Relaxed structures from a DFT study of Ru at the Σ5 (210)[001] symmetric tilt grain boundary in bcc Mo

They can include metastable forms and reference structures, such as a clean host or a free molecule. Learned potentials proposed many of the starting structures, and made any amorphous part.

A periodic cell (Mo145Ru), relaxed in r2SCAN with the first 21 atoms held:
146
Lattice="12.6031 0 0 0 7.0453 0 0 0 26.1918" pbc="T T T"
Mo 9.452 1.679 0
Mo 4.401 1.765 0.131
Mo 6.965 1.769 0.29
Mo 2.405 4.184 1.033
Mo 5.536 4.225 1.046
Mo 8.645 4.182 1.039
Mo 11.814 4.15 1.012
Mo 0.781 6.439 1.406
Mo 10.29 6.401 1.434
Mo 7.126 6.347 1.508
Mo 3.927 6.376 1.476
Mo 11.779 6.347 24.684
Mo 2.375 6.376 24.716
Mo 5.52 6.439 24.786
Mo 8.614 6.401 24.758
Mo 0.765 4.225 25.146
Mo 3.897 4.184 25.158
Mo 7.091 4.15 25.18
Mo 10.26 4.182 25.152
Mo 11.94 1.769 25.902
Mo 1.901 1.765 26.061
Mo 11.819 1.42 2.28
Mo 2.429 1.409 2.372
Mo 5.534 1.388 2.486
Mo 8.663 1.394 2.456
Mo 0.814 3.526 3.03
Mo 10.244 3.528 3.045
Mo 3.977 3.535 3.07
Mo 7.097 3.53 3.091
Mo 2.381 5.664 3.702
Mo 5.532 5.656 3.749
Mo 8.686 5.655 3.732
Mo 11.837 5.667 3.668
Mo 0.802 0.694 4.407
Mo 3.95 0.697 4.45
Mo 10.267 0.691 4.427
Mo 7.108 0.696 4.469
Mo 2.379 2.832 5.142
Mo 11.832 2.832 5.117
Mo 5.531 2.837 5.202
Mo 8.682 2.831 5.18
Mo 0.805 4.936 5.816
Mo 3.957 4.943 5.848
Mo 10.258 4.935 5.828
Mo 7.108 4.942 5.867
Mo 2.38 0.001 6.54
Mo 11.831 0.001 6.518
Mo 5.53 0.001 6.592
Mo 8.685 7.044 6.575
Mo 0.802 2.102 7.238
Mo 3.954 2.111 7.272
Mo 7.104 2.11 7.288
Mo 10.255 2.107 7.256
Mo 2.379 4.21 7.932
Mo 11.834 4.211 7.914
Mo 5.533 4.218 7.988
Mo 8.684 4.215 7.967
Mo 0.801 6.346 8.64
Mo 10.243 6.355 8.65
Mo 3.968 6.358 8.672
Mo 7.105 6.353 8.699
Mo 2.373 1.383 9.39
Mo 5.531 1.383 9.433
Mo 8.679 1.386 9.411
Mo 11.833 1.385 9.371
Mo 0.794 3.504 10.002
Mo 10.28 3.512 10.037
Mo 3.928 3.516 10.056
Mo 7.107 3.524 10.072
Mo 11.838 5.658 10.636
Mo 2.36 5.648 10.652
Mo 8.744 5.638 10.749
Mo 5.497 5.628 10.807
Mo 0.804 0.696 11.601
Mo 10.206 0.658 11.649
Mo 3.991 0.642 11.683
Mo 7.083 0.609 11.699
Mo 2.331 2.847 12.066
Mo 11.854 2.822 12.062
Mo 5.503 2.898 12.08
Mo 8.701 2.884 12.067
Ru 0.736 5.108 12.677
Mo 10.838 5.304 13.029
Mo 3.195 5.364 13.091
Mo 8.298 5.299 13.257
Mo 5.71 5.299 13.353
Mo 0.78 2.842 14.143
Mo 7.075 2.835 14.141
Mo 3.965 2.883 14.13
Mo 10.192 2.873 14.13
Mo 11.829 0.627 14.503
Mo 2.328 0.654 14.537
Mo 5.488 0.707 14.59
Mo 8.667 0.684 14.572
Mo 0.768 5.622 15.29
Mo 10.171 5.642 15.477
Mo 3.954 5.654 15.526
Mo 7.075 5.666 15.579
Mo 2.356 3.531 16.131
Mo 11.788 3.524 16.123
Mo 5.512 3.523 16.183
Mo 8.626 3.516 16.171
Mo 0.768 1.366 16.756
Mo 3.916 1.394 16.807
Mo 7.069 1.394 16.839
Mo 10.224 1.383 16.789
Mo 2.332 6.354 17.495
Mo 8.652 6.353 17.547
Mo 11.809 6.35 17.478
Mo 5.494 6.354 17.559
Mo 0.771 4.224 18.188
Mo 10.224 4.215 18.233
Mo 3.921 4.216 18.257
Mo 7.071 4.212 18.294
Mo 2.344 2.113 18.914
Mo 8.645 2.106 18.945
Mo 11.797 2.108 18.904
Mo 5.494 2.107 18.956
Mo 0.771 0 19.598
Mo 3.918 0.004 19.649
Mo 10.221 0.001 19.627
Mo 7.069 0.001 19.681
Mo 2.345 4.945 20.335
Mo 11.8 4.943 20.32
Mo 5.495 4.937 20.378
Mo 8.648 4.937 20.366
Mo 0.768 2.838 20.987
Mo 3.916 2.834 21.048
Mo 10.22 2.834 21.018
Mo 7.067 2.831 21.081
Mo 2.348 0.698 21.739
Mo 11.798 0.695 21.721
Mo 5.495 0.695 21.787
Mo 8.637 0.692 21.768
Mo 0.771 5.656 22.444
Mo 3.919 5.664 22.488
Mo 7.068 5.668 22.528
Mo 10.222 5.657 22.466
Mo 2.326 3.537 23.118
Mo 8.664 3.528 23.148
Mo 11.812 3.529 23.098
Mo 5.488 3.526 23.162
Mo 0.767 1.387 23.706
Mo 10.241 1.396 23.738
Mo 3.869 1.408 23.819
Mo 7.08 1.421 23.916

A periodic cell (Mo145Ru), relaxed in r2SCAN with the first 21 atoms held:
146
Lattice="12.6031 0 0 0 7.0453 0 0 0 26.1918" pbc="T T T"
Mo 9.452 1.679 0
Mo 4.401 1.765 0.131
Mo 6.965 1.769 0.29
Mo 2.405 4.184 1.033
Mo 5.536 4.225 1.046
Mo 8.645 4.182 1.039
Mo 11.814 4.15 1.012
Mo 0.781 6.439 1.406
Mo 10.29 6.401 1.434
Mo 7.126 6.347 1.508
Mo 3.927 6.376 1.476
Mo 11.779 6.347 24.684
Mo 2.375 6.376 24.716
Mo 5.52 6.439 24.786
Mo 8.614 6.401 24.758
Mo 0.765 4.225 25.146
Mo 3.897 4.184 25.158
Mo 7.091 4.15 25.18
Mo 10.26 4.182 25.152
Mo 11.94 1.769 25.902
Mo 1.901 1.765 26.061
Mo 11.819 1.422 2.28
Mo 2.427 1.411 2.374
Mo 5.529 1.39 2.486
Mo 8.661 1.395 2.454
Mo 0.812 3.53 3.033
Mo 10.242 3.528 3.043
Mo 3.973 3.54 3.074
Mo 7.092 3.529 3.088
Mo 2.375 5.668 3.711
Mo 5.525 5.659 3.749
Mo 8.681 5.656 3.722
Mo 11.835 5.67 3.668
Mo 0.8 0.698 4.41
Mo 10.265 0.693 4.425
Mo 3.943 0.701 4.454
Mo 7.101 0.698 4.465
Mo 11.829 2.834 5.117
Mo 2.373 2.836 5.154
Mo 5.52 2.84 5.201
Mo 8.675 2.836 5.168
Mo 0.802 4.939 5.821
Mo 10.254 4.939 5.824
Mo 3.945 4.947 5.856
Mo 7.096 4.947 5.859
Mo 11.832 0.005 6.519
Mo 2.369 0.004 6.56
Mo 5.514 0.006 6.592
Mo 8.675 0.005 6.555
Mo 0.797 2.112 7.248
Mo 10.251 2.105 7.245
Mo 3.94 2.116 7.281
Mo 7.092 2.115 7.28
Mo 8.673 4.217 7.943
Mo 11.825 4.213 7.914
Mo 2.369 4.221 7.958
Mo 5.517 4.223 7.986
Mo 0.806 6.359 8.645
Mo 10.246 6.351 8.646
Mo 3.942 6.357 8.693
Mo 7.077 6.364 8.677
Mo 2.367 1.388 9.403
Mo 5.511 1.391 9.434
Mo 8.671 1.39 9.396
Mo 11.817 1.389 9.374
Mo 0.76 3.516 10.032
Mo 10.245 3.51 10.007
Mo 3.932 3.528 10.067
Mo 7.113 3.523 10.06
Mo 11.81 5.659 10.634
Mo 8.684 5.657 10.66
Mo 2.303 5.641 10.75
Mo 5.554 5.638 10.8
Mo 10.236 0.702 11.603
Mo 3.947 0.613 11.694
Mo 7.044 0.648 11.685
Mo 0.832 0.666 11.651
Mo 8.702 2.844 12.07
Mo 11.783 2.835 12.064
Mo 2.333 2.892 12.063
Mo 5.53 2.908 12.079
Ru 10.293 5.114 12.681
Mo 0.182 5.333 13.03
Mo 7.822 5.347 13.091
Mo 2.712 5.302 13.263
Mo 5.302 5.311 13.343
Mo 3.945 2.84 14.139
Mo 10.237 2.844 14.147
Mo 0.826 2.882 14.123
Mo 7.052 2.883 14.135
Mo 11.785 0.635 14.506
Mo 8.685 0.656 14.544
Mo 2.345 0.691 14.561
Mo 5.526 0.707 14.589
Mo 10.238 5.623 15.294
Mo 0.838 5.647 15.48
Mo 7.058 5.656 15.524
Mo 3.939 5.669 15.577
Mo 8.65 3.531 16.14
Mo 11.819 3.529 16.124
Mo 2.381 3.522 16.165
Mo 5.495 3.526 16.183
Mo 0.777 1.389 16.781
Mo 3.936 1.398 16.832
Mo 7.092 1.393 16.814
Mo 10.233 1.367 16.763
Mo 2.354 6.358 17.538
Mo 8.673 6.353 17.506
Mo 11.796 6.355 17.479
Mo 5.517 6.357 17.559
Mo 0.78 4.217 18.227
Mo 10.233 4.225 18.195
Mo 3.939 4.216 18.284
Mo 7.089 4.218 18.266
Mo 2.356 2.109 18.934
Mo 8.656 2.112 18.925
Mo 11.802 2.112 18.903
Mo 5.512 2.109 18.957
Mo 0.774 0.005 19.617
Mo 10.225 0 19.607
Mo 3.937 0.003 19.664
Mo 7.088 0.006 19.666
Mo 8.657 4.941 20.348
Mo 11.801 4.946 20.32
Mo 2.354 4.944 20.353
Mo 5.512 4.939 20.378
Mo 0.772 2.838 21.001
Mo 10.224 2.838 21.004
Mo 3.929 2.834 21.058
Mo 7.08 2.835 21.07
Mo 2.357 0.696 21.749
Mo 11.798 0.697 21.721
Mo 5.508 0.696 21.787
Mo 8.646 0.696 21.757
Mo 0.774 5.656 22.45
Mo 3.931 5.664 22.498
Mo 7.079 5.671 22.519
Mo 10.225 5.659 22.46
Mo 2.33 3.534 23.125
Mo 8.668 3.532 23.139
Mo 11.813 3.531 23.098
Mo 5.497 3.528 23.162
Mo 0.768 1.388 23.709
Mo 10.241 1.397 23.735
Mo 3.875 1.408 23.824
Mo 7.088 1.422 23.912

A periodic cell (Mo145Ru), relaxed in r2SCAN with the first 21 atoms held:
146
Lattice="12.6031 0 0 0 7.0453 0 0 0 26.1918" pbc="T T T"
Mo 9.452 1.679 0
Mo 4.401 1.765 0.131
Mo 6.965 1.769 0.29
Mo 2.405 4.184 1.033
Mo 5.536 4.225 1.046
Mo 8.645 4.182 1.039
Mo 11.814 4.15 1.012
Mo 0.781 6.439 1.406
Mo 10.29 6.401 1.434
Mo 7.126 6.347 1.508
Mo 3.927 6.376 1.476
Mo 11.779 6.347 24.684
Mo 2.375 6.376 24.716
Mo 5.52 6.439 24.786
Mo 8.614 6.401 24.758
Mo 0.765 4.225 25.146
Mo 3.897 4.184 25.158
Mo 7.091 4.15 25.18
Mo 10.26 4.182 25.152
Mo 11.94 1.769 25.902
Mo 1.901 1.765 26.061
Mo 11.822 1.419 2.275
Mo 2.431 1.407 2.371
Mo 5.534 1.386 2.487
Mo 8.665 1.392 2.454
Mo 0.817 3.525 3.03
Mo 10.244 3.525 3.044
Mo 3.979 3.534 3.074
Mo 7.097 3.527 3.093
Mo 2.385 5.662 3.702
Mo 5.535 5.654 3.749
Mo 8.686 5.652 3.726
Mo 11.84 5.665 3.663
Mo 0.808 0.692 4.407
Mo 10.269 0.688 4.426
Mo 3.954 0.694 4.455
Mo 7.109 0.693 4.472
Mo 2.384 2.829 5.142
Mo 11.835 2.828 5.112
Mo 5.532 2.833 5.205
Mo 8.682 2.828 5.173
Mo 0.81 4.934 5.817
Mo 10.26 4.933 5.827
Mo 3.959 4.94 5.857
Mo 7.108 4.94 5.87
Mo 2.385 7.044 6.541
Mo 11.837 7.04 6.51
Mo 5.532 7.043 6.6
Mo 8.686 7.041 6.563
Mo 0.809 2.104 7.236
Mo 10.259 2.103 7.249
Mo 3.957 2.107 7.28
Mo 7.106 2.106 7.292
Mo 2.382 4.208 7.929
Mo 11.838 4.206 7.901
Mo 5.536 4.204 8.003
Mo 8.689 4.208 7.952
Mo 10.257 6.348 8.646
Mo 0.808 6.35 8.633
Mo 7.103 6.348 8.709
Mo 3.969 6.351 8.697
Mo 2.389 1.384 9.39
Mo 8.679 1.38 9.405
Mo 11.834 1.388 9.356
Mo 5.536 1.354 9.458
Mo 0.791 3.516 10.011
Mo 10.273 3.511 10.025
Mo 3.938 3.511 10.063
Mo 7.12 3.51 10.074
Mo 11.834 5.659 10.612
Mo 2.362 5.629 10.658
Mo 8.722 5.622 10.704
Mo 5.532 5.579 10.845
Mo 0.843 0.701 11.602
Mo 10.215 0.682 11.621
Mo 4.013 0.594 11.715
Mo 7.045 0.573 11.737
Ru 5.524 2.795 12.01
Mo 11.833 2.825 12.05
Mo 2.355 2.876 12.056
Mo 8.697 2.862 12.06
Mo 0.596 5.294 12.828
Mo 10.615 5.282 12.926
Mo 3.079 5.415 13.138
Mo 8.114 5.346 13.199
Mo 5.573 5.167 13.43
Mo 7.062 2.836 14.111
Mo 0.81 2.913 14.107
Mo 3.964 2.86 14.108
Mo 10.193 2.887 14.125
Mo 11.816 0.619 14.499
Mo 2.319 0.692 14.533
Mo 5.485 0.729 14.579
Mo 8.675 0.702 14.56
Mo 0.797 5.648 15.392
Mo 10.174 5.654 15.448
Mo 3.944 5.669 15.554
Mo 7.063 5.673 15.56
Mo 2.372 3.532 16.131
Mo 11.793 3.537 16.118
Mo 5.504 3.517 16.173
Mo 8.619 3.526 16.152
Mo 0.764 1.4 16.762
Mo 3.922 1.403 16.807
Mo 7.071 1.4 16.82
Mo 10.224 1.398 16.789
Mo 2.336 6.368 17.518
Mo 8.654 6.362 17.536
Mo 11.798 6.366 17.494
Mo 5.498 6.359 17.557
Mo 0.77 4.228 18.207
Mo 10.223 4.227 18.226
Mo 3.924 4.223 18.265
Mo 7.072 4.219 18.282
Mo 2.345 2.122 18.917
Mo 8.645 2.116 18.934
Mo 11.794 2.123 18.903
Mo 5.496 2.11 18.953
Mo 0.769 0.011 19.603
Mo 10.218 0.008 19.623
Mo 3.92 0.011 19.655
Mo 7.072 0.008 19.676
Mo 2.345 4.951 20.344
Mo 11.796 4.951 20.323
Mo 5.498 4.942 20.375
Mo 8.648 4.944 20.362
Mo 0.768 2.843 20.993
Mo 3.918 2.839 21.05
Mo 10.219 2.84 21.014
Mo 7.069 2.838 21.078
Mo 2.35 0.703 21.742
Mo 11.796 0.703 21.722
Mo 5.497 0.699 21.785
Mo 8.636 0.698 21.764
Mo 0.771 5.661 22.445
Mo 3.922 5.668 22.491
Mo 7.069 5.673 22.526
Mo 10.22 5.662 22.465
Mo 2.327 3.539 23.121
Mo 8.663 3.533 23.145
Mo 11.811 3.535 23.099
Mo 5.49 3.53 23.16
Mo 0.766 1.391 23.707
Mo 10.239 1.4 23.737
Mo 3.869 1.41 23.819
Mo 7.081 1.424 23.915

A periodic cell (Mo145Ru), relaxed in r2SCAN with the first 21 atoms held:
146
Lattice="12.6031 0 0 0 7.0453 0 0 0 26.1918" pbc="T T T"
Mo 9.452 1.679 0
Mo 4.401 1.765 0.131
Mo 6.965 1.769 0.29
Mo 2.405 4.184 1.033
Mo 5.536 4.225 1.046
Mo 8.645 4.182 1.039
Mo 11.814 4.15 1.012
Mo 0.781 6.439 1.406
Mo 10.29 6.401 1.434
Mo 7.126 6.347 1.508
Mo 3.927 6.376 1.476
Mo 11.779 6.347 24.684
Mo 2.375 6.376 24.716
Mo 5.52 6.439 24.786
Mo 8.614 6.401 24.758
Mo 0.765 4.225 25.146
Mo 3.897 4.184 25.158
Mo 7.091 4.15 25.18
Mo 10.26 4.182 25.152
Mo 11.94 1.769 25.902
Mo 1.901 1.765 26.061
Mo 11.811 1.422 2.282
Mo 2.423 1.408 2.366
Mo 5.53 1.388 2.484
Mo 8.66 1.394 2.457
Mo 0.806 3.526 3.03
Mo 3.973 3.534 3.067
Mo 7.093 3.529 3.094
Mo 10.238 3.53 3.052
Mo 2.371 5.663 3.694
Mo 5.526 5.656 3.741
Mo 8.678 5.656 3.734
Mo 11.826 5.668 3.67
Mo 0.79 0.695 4.406
Mo 3.942 0.695 4.445
Mo 10.256 0.693 4.435
Mo 7.104 0.695 4.472
Mo 2.366 2.833 5.133
Mo 11.818 2.832 5.12
Mo 5.524 2.836 5.191
Mo 8.673 2.831 5.187
Mo 0.789 4.938 5.815
Mo 3.945 4.943 5.843
Mo 10.245 4.938 5.84
Mo 7.099 4.942 5.871
Mo 2.362 0 6.528
Mo 11.814 0.002 6.521
Mo 5.521 0.003 6.575
Mo 8.674 7.044 6.591
Mo 0.784 2.108 7.237
Mo 3.939 2.11 7.261
Mo 7.096 2.109 7.293
Mo 10.241 2.109 7.269
Mo 2.361 4.211 7.912
Mo 11.817 4.212 7.916
Mo 5.515 4.214 7.964
Mo 8.668 4.207 7.991
Mo 0.782 6.355 8.632
Mo 3.942 6.357 8.658
Mo 7.095 6.352 8.712
Mo 10.227 6.354 8.683
Mo 2.357 1.393 9.365
Mo 5.517 1.385 9.415
Mo 8.659 1.361 9.448
Mo 11.803 1.389 9.38
Mo 0.789 3.521 10.01
Mo 3.914 3.518 10.033
Mo 7.072 3.516 10.075
Mo 10.25 3.513 10.052
Mo 11.821 5.636 10.648
Mo 2.353 5.662 10.617
Mo 5.467 5.627 10.725
Mo 8.669 5.587 10.83
Mo 0.742 0.71 11.601
Mo 3.975 0.684 11.633
Mo 7.135 0.574 11.741
Mo 10.171 0.608 11.699
Ru 8.665 2.802 12.008
Mo 2.348 2.838 12.052
Mo 5.489 2.873 12.061
Mo 11.823 2.877 12.056
Mo 0.93 5.293 12.816
Mo 3.501 5.313 12.96
Mo 11.05 5.432 13.118
Mo 5.999 5.339 13.233
Mo 8.555 5.179 13.415
Mo 7.109 2.837 14.111
Mo 0.768 2.917 14.106
Mo 3.986 2.899 14.126
Mo 10.208 2.873 14.105
Mo 2.353 0.632 14.506
Mo 11.855 0.692 14.523
Mo 5.499 0.715 14.566
Mo 8.695 0.73 14.571
Mo 0.784 5.65 15.38
Mo 3.997 5.664 15.472
Mo 10.224 5.67 15.544
Mo 7.105 5.681 15.563
Mo 2.376 3.542 16.123
Mo 11.797 3.539 16.125
Mo 5.545 3.531 16.159
Mo 8.657 3.524 16.167
Mo 0.798 1.403 16.76
Mo 3.94 1.406 16.798
Mo 7.091 1.408 16.821
Mo 10.243 1.407 16.797
Mo 2.368 6.372 17.503
Mo 5.511 6.367 17.545
Mo 8.666 6.365 17.55
Mo 11.83 6.374 17.51
Mo 0.794 4.233 18.203
Mo 3.942 4.231 18.241
Mo 7.09 4.225 18.283
Mo 10.241 4.227 18.251
Mo 2.364 2.13 18.909
Mo 5.509 2.12 18.942
Mo 8.659 2.115 18.945
Mo 11.815 2.126 18.91
Mo 0.793 0.016 19.603
Mo 3.938 0.015 19.639
Mo 10.237 0.014 19.638
Mo 7.08 0.014 19.676
Mo 2.363 4.955 20.336
Mo 11.816 4.955 20.331
Mo 5.508 4.947 20.372
Mo 8.659 4.948 20.365
Mo 0.783 2.848 20.991
Mo 3.931 2.843 21.041
Mo 10.231 2.843 21.024
Mo 7.078 2.842 21.077
Mo 2.361 0.708 21.737
Mo 11.808 0.704 21.726
Mo 5.505 0.704 21.782
Mo 8.644 0.7 21.768
Mo 0.782 5.664 22.446
Mo 3.93 5.673 22.484
Mo 7.076 5.675 22.526
Mo 10.229 5.662 22.47
Mo 2.334 3.545 23.117
Mo 8.668 3.533 23.147
Mo 11.819 3.534 23.102
Mo 5.494 3.534 23.158
Mo 0.773 1.393 23.706
Mo 10.245 1.4 23.738
Mo 3.874 1.413 23.817
Mo 7.083 1.425 23.914

A periodic cell (Mo145Ru), relaxed in r2SCAN with the first 21 atoms held:
146
Lattice="12.6031 0 0 0 7.0453 0 0 0 26.1918" pbc="T T T"
Mo 9.452 1.679 0
Mo 4.401 1.765 0.131
Mo 6.965 1.769 0.29
Mo 2.405 4.184 1.033
Mo 5.536 4.225 1.046
Mo 8.645 4.182 1.039
Mo 11.814 4.15 1.012
Mo 0.781 6.439 1.406
Mo 10.29 6.401 1.434
Mo 7.126 6.347 1.508
Mo 3.927 6.376 1.476
Mo 11.779 6.347 24.684
Mo 2.375 6.376 24.716
Mo 5.52 6.439 24.786
Mo 8.614 6.401 24.758
Mo 0.765 4.225 25.146
Mo 3.897 4.184 25.158
Mo 7.091 4.15 25.18
Mo 10.26 4.182 25.152
Mo 11.94 1.769 25.902
Mo 1.901 1.765 26.061
Mo 11.821 1.42 2.278
Mo 2.432 1.408 2.37
Mo 5.534 1.387 2.485
Mo 8.665 1.392 2.452
Mo 0.816 3.524 3.03
Mo 10.244 3.525 3.045
Mo 3.979 3.534 3.073
Mo 7.097 3.527 3.093
Mo 2.384 5.662 3.703
Mo 5.534 5.654 3.745
Mo 8.686 5.653 3.726
Mo 11.84 5.665 3.663
Mo 0.807 0.691 4.407
Mo 10.271 0.688 4.426
Mo 3.953 0.694 4.453
Mo 7.11 0.693 4.471
Mo 2.383 2.828 5.141
Mo 11.836 2.828 5.112
Mo 5.532 2.834 5.199
Mo 8.684 2.83 5.173
Mo 0.809 4.932 5.816
Mo 10.26 4.931 5.828
Mo 3.96 4.939 5.854
Mo 7.109 4.939 5.868
Mo 2.385 7.044 6.548
Mo 11.835 7.041 6.511
Mo 5.534 7.043 6.588
Mo 8.687 7.041 6.566
Mo 0.809 2.1 7.241
Mo 3.955 2.106 7.281
Mo 7.107 2.108 7.289
Mo 10.261 2.1 7.252
Mo 2.386 4.202 7.932
Mo 11.836 4.205 7.898
Mo 5.54 4.212 7.983
Mo 8.689 4.208 7.962
Mo 0.809 6.348 8.641
Mo 10.254 6.346 8.649
Mo 7.11 6.348 8.696
Mo 3.967 6.352 8.688
Mo 2.384 1.381 9.411
Mo 5.534 1.375 9.431
Mo 8.684 1.377 9.405
Mo 11.838 1.385 9.358
Mo 0.791 3.514 10.006
Mo 10.283 3.505 10.029
Mo 3.945 3.51 10.059
Mo 7.11 3.517 10.075
Mo 2.367 5.622 10.641
Mo 11.84 5.642 10.615
Mo 8.741 5.629 10.733
Mo 5.516 5.608 10.804
Mo 0.819 0.658 11.626
Mo 10.236 0.671 11.624
Mo 3.97 0.622 11.734
Mo 7.067 0.603 11.691
Ru 2.344 2.836 12.028
Mo 11.861 2.811 12.047
Mo 5.495 2.853 12.074
Mo 8.711 2.86 12.064
Mo 0.715 5.284 12.804
Mo 10.757 5.285 12.982
Mo 3.221 5.368 13.087
Mo 8.254 5.284 13.243
Mo 5.686 5.271 13.368
Mo 7.069 2.829 14.133
Mo 0.79 2.895 14.102
Mo 3.951 2.874 14.116
Mo 10.206 2.868 14.129
Mo 11.833 0.626 14.495
Mo 2.306 0.653 14.501
Mo 5.453 0.713 14.582
Mo 8.674 0.681 14.575
Mo 0.777 5.629 15.364
Mo 10.176 5.648 15.471
Mo 3.944 5.657 15.536
Mo 7.071 5.668 15.573
Mo 2.358 3.525 16.123
Mo 11.79 3.526 16.118
Mo 5.507 3.521 16.177
Mo 8.624 3.518 16.164
Mo 0.763 1.387 16.752
Mo 3.914 1.398 16.803
Mo 7.067 1.397 16.83
Mo 10.218 1.388 16.792
Mo 2.333 6.362 17.508
Mo 8.649 6.355 17.542
Mo 11.799 6.359 17.493
Mo 5.493 6.356 17.557
Mo 0.77 4.219 18.203
Mo 10.221 4.218 18.23
Mo 3.919 4.219 18.261
Mo 7.069 4.213 18.288
Mo 2.343 2.117 18.913
Mo 8.643 2.11 18.941
Mo 11.794 2.115 18.904
Mo 5.492 2.109 18.953
Mo 0.769 0.005 19.6
Mo 10.219 0.003 19.628
Mo 3.916 0.006 19.651
Mo 7.068 0.003 19.678
Mo 2.344 4.947 20.34
Mo 11.796 4.946 20.325
Mo 5.495 4.939 20.376
Mo 8.646 4.939 20.364
Mo 0.766 2.838 20.991
Mo 3.915 2.836 21.049
Mo 10.218 2.836 21.018
Mo 7.065 2.833 21.079
Mo 2.348 0.7 21.74
Mo 11.795 0.698 21.722
Mo 5.495 0.696 21.785
Mo 8.635 0.694 21.767
Mo 0.77 5.657 22.445
Mo 3.919 5.665 22.489
Mo 7.067 5.67 22.527
Mo 10.22 5.659 22.467
Mo 2.326 3.537 23.119
Mo 8.662 3.53 23.147
Mo 11.811 3.531 23.099
Mo 5.488 3.528 23.161
Mo 0.766 1.388 23.707
Mo 10.239 1.398 23.738
Mo 3.868 1.409 23.819
Mo 7.078 1.423 23.916

A periodic cell (Mo145Ru), relaxed in r2SCAN with the first 21 atoms held:
146
Lattice="12.6031 0 0 0 7.0453 0 0 0 26.1918" pbc="T T T"
Mo 9.452 1.679 0
Mo 4.401 1.765 0.131
Mo 6.965 1.769 0.29
Mo 2.405 4.184 1.033
Mo 5.536 4.225 1.046
Mo 8.645 4.182 1.039
Mo 11.814 4.15 1.012
Mo 0.781 6.439 1.406
Mo 10.29 6.401 1.434
Mo 7.126 6.347 1.508
Mo 3.927 6.376 1.476
Mo 11.779 6.347 24.684
Mo 2.375 6.376 24.716
Mo 5.52 6.439 24.786
Mo 8.614 6.401 24.758
Mo 0.765 4.225 25.146
Mo 3.897 4.184 25.158
Mo 7.091 4.15 25.18
Mo 10.26 4.182 25.152
Mo 11.94 1.769 25.902
Mo 1.901 1.765 26.061
Mo 11.823 1.42 2.277
Mo 2.433 1.409 2.371
Mo 5.536 1.388 2.486
Mo 8.665 1.394 2.453
Mo 0.817 3.527 3.03
Mo 10.246 3.526 3.044
Mo 3.98 3.535 3.073
Mo 7.099 3.528 3.092
Mo 2.387 5.664 3.703
Mo 5.537 5.656 3.746
Mo 8.689 5.655 3.728
Mo 11.842 5.667 3.664
Mo 0.809 0.695 4.405
Mo 10.272 0.69 4.425
Mo 3.956 0.696 4.451
Mo 7.112 0.695 4.47
Mo 2.386 2.832 5.141
Mo 11.838 2.833 5.113
Mo 5.535 2.837 5.202
Mo 8.687 2.831 5.174
Mo 0.812 4.937 5.816
Mo 10.263 4.935 5.825
Mo 3.962 4.943 5.853
Mo 7.112 4.942 5.868
Mo 2.388 0.004 6.541
Mo 11.839 0.001 6.511
Mo 5.536 0 6.591
Mo 8.69 7.044 6.567
Mo 0.811 2.106 7.237
Mo 3.96 2.106 7.275
Mo 7.111 2.108 7.287
Mo 10.263 2.104 7.25
Mo 2.389 4.214 7.927
Mo 11.843 4.214 7.904
Mo 5.54 4.213 7.991
Mo 8.691 4.212 7.959
Mo 0.815 6.353 8.637
Mo 10.258 6.351 8.649
Mo 3.965 6.352 8.692
Mo 7.109 6.351 8.701
Mo 2.389 1.394 9.391
Mo 5.541 1.369 9.441
Mo 8.688 1.383 9.402
Mo 11.838 1.395 9.355
Mo 0.803 3.528 10.009
Mo 10.282 3.515 10.026
Mo 3.951 3.511 10.053
Mo 7.121 3.515 10.068
Mo 11.84 5.668 10.624
Mo 8.738 5.641 10.723
Mo 2.374 5.655 10.652
Mo 5.539 5.616 10.84
Mo 0.805 0.723 11.582
Mo 10.218 0.678 11.621
Mo 3.963 0.649 11.708
Mo 7.069 0.614 11.702
Mo 11.838 2.834 12.048
Mo 2.366 2.899 12.062
Mo 5.523 2.876 12.081
Mo 8.712 2.872 12.065
Mo 0.689 5.272 12.792
Mo 10.709 5.288 12.969
Ru 3.142 5.458 13.099
Mo 8.178 5.3 13.213
Mo 5.596 5.274 13.402
Mo 7.066 2.84 14.144
Mo 0.779 2.875 14.11
Mo 3.934 2.896 14.128
Mo 10.192 2.87 14.13
Mo 11.832 0.611 14.489
Mo 2.338 0.653 14.487
Mo 5.5 0.727 14.61
Mo 8.687 0.678 14.571
Mo 0.769 5.618 15.355
Mo 10.167 5.64 15.462
Mo 3.929 5.659 15.541
Mo 7.064 5.668 15.567
Mo 2.348 3.513 16.139
Mo 11.781 3.516 16.123
Mo 5.493 3.529 16.183
Mo 8.619 3.517 16.166
Mo 0.757 1.37 16.752
Mo 3.91 1.396 16.802
Mo 7.064 1.396 16.835
Mo 10.215 1.382 16.791
Mo 2.336 6.353 17.501
Mo 8.648 6.353 17.542
Mo 11.795 6.351 17.489
Mo 5.487 6.355 17.556
Mo 0.765 4.213 18.203
Mo 10.216 4.214 18.231
Mo 3.914 4.216 18.265
Mo 7.064 4.214 18.288
Mo 2.338 2.109 18.916
Mo 8.639 2.107 18.942
Mo 11.79 2.108 18.905
Mo 5.489 2.106 18.955
Mo 0.765 0 19.601
Mo 10.214 0 19.625
Mo 3.913 0.005 19.652
Mo 7.066 0.003 19.68
Mo 2.341 4.944 20.34
Mo 11.793 4.942 20.323
Mo 5.492 4.938 20.376
Mo 8.643 4.938 20.365
Mo 0.763 2.836 20.991
Mo 10.214 2.834 21.018
Mo 3.912 2.833 21.05
Mo 7.063 2.833 21.08
Mo 2.346 0.696 21.741
Mo 11.793 0.695 21.722
Mo 5.492 0.695 21.785
Mo 8.632 0.693 21.767
Mo 0.767 5.655 22.445
Mo 3.917 5.663 22.489
Mo 7.065 5.669 22.528
Mo 10.217 5.657 22.465
Mo 2.324 3.535 23.12
Mo 8.661 3.528 23.147
Mo 11.809 3.529 23.099
Mo 5.487 3.527 23.162
Mo 0.764 1.387 23.707
Mo 10.238 1.396 23.738
Mo 3.867 1.407 23.82
Mo 7.078 1.422 23.916
